Relaxed structures from a DFT study of Co on Al's site at the 1/2⟨110⟩ edge dislocation in Al (Fm-3m)

They can include metastable forms and reference structures, such as a clean host or a free molecule. Learned potentials proposed many of the starting structures, and made any amorphous part.

The defect in the perfect supercell (Al287Co), relaxed in PBEsol with the first 48 atoms held:
288
Lattice="22.7141 0 0 11.357 20.8642 0 0 0 9.8355" pbc="T T T"
Al 5.679 6.955 0
Al 8.518 6.955 0
Al 11.357 6.955 0
Al 14.196 6.955 0
Al 9.937 2.318 0.82
Al 18.455 9.273 0.82
Al 21.294 9.273 0.82
Al 24.134 9.273 0.82
Al 21.294 16.228 0.82
Al 8.518 4.637 1.639
Al 11.357 4.637 1.639
Al 19.875 11.591 1.639
Al 22.714 11.591 1.639
Al 9.937 0 2.459
Al 7.098 6.955 2.459
Al 9.937 6.955 2.459
Al 12.777 6.955 2.459
Al 21.294 13.91 2.459
Al 17.036 9.273 3.279
Al 19.875 9.273 3.279
Al 22.714 9.273 3.279
Al 25.553 9.273 3.279
Al 9.937 4.637 4.098
Al 21.294 11.591 4.098
Al 5.679 6.955 4.918
Al 8.518 6.955 4.918
Al 11.357 6.955 4.918
Al 14.196 6.955 4.918
Al 9.937 2.318 5.737
Al 18.455 9.273 5.737
Al 21.294 9.273 5.737
Al 24.134 9.273 5.737
Al 21.294 16.228 5.737
Al 8.518 4.637 6.557
Al 11.357 4.637 6.557
Al 19.875 11.591 6.557
Al 22.714 11.591 6.557
Al 9.937 0 7.377
Al 7.098 6.955 7.377
Al 9.937 6.955 7.377
Al 12.777 6.955 7.377
Al 21.294 13.91 7.377
Al 17.036 9.273 8.196
Al 19.875 9.273 8.196
Al 22.714 9.273 8.196
Al 25.553 9.273 8.196
Al 9.937 4.637 9.016
Al 21.294 11.591 9.016
Al 11.361 0 0.003
Al 14.207 -0.001 0.007
Al 17.04 6.95 0.003
Al 19.88 6.95 0.003
Al 22.713 6.952 0.002
Al 25.551 6.95 0.001
Al 22.715 13.912 -0.001
Al 17.026 20.861 0
Al 1.408 2.3 0.818
Al 4.252 2.31 0.82
Al 7.095 2.316 0.82
Al 12.779 2.317 0.821
Al 15.624 2.31 0.824
Al 18.469 2.302 0.82
Al 21.297 2.276 0.816
Al 7.098 9.275 0.82
Al 9.936 9.277 0.817
Al 12.773 9.275 0.819
Al 15.615 9.274 0.82
Al 26.973 9.274 0.819
Al 12.786 16.221 0.823
Al 15.608 16.233 0.817
Al 18.45 16.231 0.815
Al 24.139 16.232 0.821
Al 26.977 16.233 0.822
Al 29.8 16.221 0.828
Al 9.936 16.318 0.761
Al 2.832 4.626 1.639
Al 5.674 4.631 1.638
Al 14.201 4.632 1.639
Al 17.045 4.626 1.642
Al 19.883 4.625 1.642
Al 22.71 4.627 1.642
Al 8.519 11.6 1.634
Al 11.352 11.601 1.633
Al 14.19 11.596 1.636
Al 17.031 11.594 1.638
Al 25.557 11.595 1.638
Al 28.397 11.596 1.638
Al 11.305 18.549 1.558
Al 14.155 18.538 1.626
Al 17.021 18.547 1.638
Al 19.868 18.545 1.637
Al 22.72 18.546 1.64
Al 25.567 18.549 1.645
Al 28.432 18.542 1.633
Al 31.289 18.55 1.562
Al 9.935 13.929 2.445
Al 12.743 20.845 2.443
Al 29.846 20.849 2.448
Al 15.595 20.853 2.45
Al 7.093 0 2.46
Al 12.781 0.002 2.464
Al 21.296 0 2.493
Al 18.46 6.949 2.462
Al 24.131 6.949 2.461
Al 4.257 6.953 2.46
Al 15.619 6.952 2.46
Al 21.296 6.951 2.464
Al 12.769 13.914 2.457
Al 15.607 13.912 2.455
Al 18.451 13.912 2.456
Al 24.136 13.914 2.458
Al 26.978 13.914 2.46
Al 29.816 13.914 2.461
Al 26.992 20.856 2.457
Al 11.348 16.248 3.241
Al 31.238 16.249 3.246
Al 2.831 2.308 3.277
Al 5.672 2.312 3.279
Al 8.516 2.316 3.28
Al 11.358 2.316 3.279
Al 14.2 2.312 3.283
Al 17.045 2.309 3.281
Al 19.88 2.309 3.285
Al 22.713 2.309 3.282
Al 5.68 9.276 3.276
Al 8.517 9.277 3.275
Al 11.353 9.277 3.276
Al 14.193 9.275 3.276
Al 14.189 16.233 3.281
Al 17.028 16.231 3.275
Al 19.873 16.228 3.277
Al 22.714 16.227 3.278
Al 25.557 16.231 3.281
Al 28.399 16.232 3.29
Al 4.253 4.632 4.099
Al 7.094 4.632 4.098
Al 12.781 4.633 4.097
Al 15.623 4.632 4.099
Al 18.462 4.632 4.101
Al 21.297 4.624 4.104
Al 24.13 4.633 4.099
Al 7.102 11.595 4.097
Al 9.935 11.604 4.092
Al 12.769 11.595 4.095
Al 15.608 11.596 4.097
Al 18.451 11.595 4.099
Al 24.138 11.596 4.098
Al 26.978 11.596 4.098
Al 12.757 18.546 4.094
Al 15.605 18.544 4.094
Al 18.451 18.546 4.096
Al 21.294 18.546 4.098
Al 24.137 18.547 4.1
Al 26.983 18.548 4.102
Al 29.832 18.546 4.102
Al 32.651 18.546 4.098
Al 8.517 0.001 4.918
Al 11.358 0 4.92
Al 17.039 6.953 4.92
Al 19.879 6.951 4.921
Al 22.714 6.951 4.922
Al 25.552 6.952 4.921
Al 8.518 13.919 4.914
Al 11.352 13.919 4.911
Al 14.186 13.919 4.916
Al 17.031 13.916 4.914
Al 19.873 13.912 4.917
Al 22.715 13.912 4.916
Al 25.559 13.916 4.918
Al 28.401 13.92 4.92
Al 14.189 20.86 4.907
Al 17.031 20.861 4.916
Al 25.561 20.861 4.922
Al 28.4 20.859 4.916
Al 11.35 20.843 4.951
Al 31.241 20.844 4.955
Al 1.414 2.313 5.736
Al 4.253 2.314 5.737
Al 7.095 2.314 5.738
Al 12.781 2.316 5.74
Al 15.624 2.315 5.742
Al 18.463 2.313 5.74
Al 7.1 9.279 5.735
Al 9.936 9.277 5.733
Al 12.772 9.279 5.734
Al 15.613 9.276 5.737
Al 26.975 9.275 5.737
Al 9.935 16.228 5.703
Al 12.743 16.243 5.749
Al 15.596 16.236 5.739
Al 18.45 16.226 5.733
Al 24.138 16.228 5.736
Al 26.994 16.24 5.747
Al 21.297 2.299 5.752
Al 29.846 16.247 5.754
Al 2.835 4.632 6.559
Al 5.675 4.633 6.558
Al 14.201 4.634 6.559
Al 17.042 4.631 6.56
Al 19.88 4.627 6.563
Al 22.713 4.628 6.563
Al 8.522 11.601 6.554
Al 11.348 11.603 6.554
Al 14.187 11.602 6.555
Al 17.031 11.596 6.557
Al 25.557 11.597 6.558
Al 28.4 11.602 6.557
Al 11.3 18.541 6.635
Al 14.156 18.549 6.564
Al 17.021 18.544 6.551
Al 19.868 18.546 6.556
Al 22.72 18.547 6.559
Al 25.567 18.546 6.558
Al 31.283 18.543 6.639
Al 28.434 18.554 6.571
Al 1.43 0.006 7.369
Al 18.446 0.006 7.374
Al 4.259 6.954 7.377
Al 15.617 6.954 7.377
Al 18.459 6.953 7.377
Al 21.296 6.951 7.379
Al 24.134 6.953 7.377
Al 12.762 13.926 7.376
Al 15.607 13.918 7.372
Al 18.452 13.911 7.375
Al 24.136 13.912 7.377
Al 26.979 13.918 7.377
Al 29.823 13.927 7.378
Al 9.934 13.952 7.38
Al 32.652 20.774 7.436
Al 15.61 20.859 7.375
Al 18.45 20.86 7.375
Al 24.139 20.861 7.381
Al 26.981 20.859 7.379
Al 2.835 2.314 8.199
Al 5.673 2.311 8.199
Al 8.516 2.316 8.197
Al 11.358 2.316 8.198
Al 14.204 2.315 8.203
Al 17.039 2.314 8.201
Al 19.885 2.279 8.201
Al 22.707 2.277 8.202
Al 5.681 9.278 8.196
Al 8.518 9.276 8.194
Al 11.352 9.278 8.194
Al 14.192 9.278 8.193
Al 14.158 16.244 8.2
Al 17.025 16.229 8.19
Al 19.87 16.228 8.194
Al 22.718 16.231 8.198
Al 25.563 16.231 8.196
Al 28.429 16.247 8.203
Al 11.301 16.309 8.221
Al 31.284 16.313 8.221
Al 4.256 4.633 9.018
Al 7.096 4.635 9.016
Al 12.778 4.636 9.017
Al 15.619 4.635 9.02
Al 18.465 4.626 9.017
Al 21.297 4.614 9.02
Al 24.127 4.627 9.015
Al 7.105 11.601 9.017
Al 9.935 11.615 9.012
Al 12.767 11.602 9.015
Al 15.612 11.593 9.011
Al 18.453 11.592 9.015
Al 24.135 11.593 9.015
Al 26.976 11.595 9.014
Al 12.668 18.545 9.018
Al 15.591 18.546 9.013
Al 18.442 18.546 9.012
Al 21.294 18.546 9.016
Al 24.146 18.546 9.02
Al 26.997 18.546 9.019
Al 29.92 18.546 9.014
Co 32.65 18.541 9.018
Al 11.346 13.95 9.831
Al 14.192 13.913 9.831
Al 17.028 13.913 9.829
Al 19.873 13.912 9.834
Al 25.558 13.916 9.833
Al 28.396 13.914 9.833
Al 8.524 13.951 9.83
Al 14.16 20.845 9.83
Al 28.43 20.848 9.832
Al 31.288 20.784 9.811
Al 34.018 20.779 9.812
Al 19.87 20.861 9.834
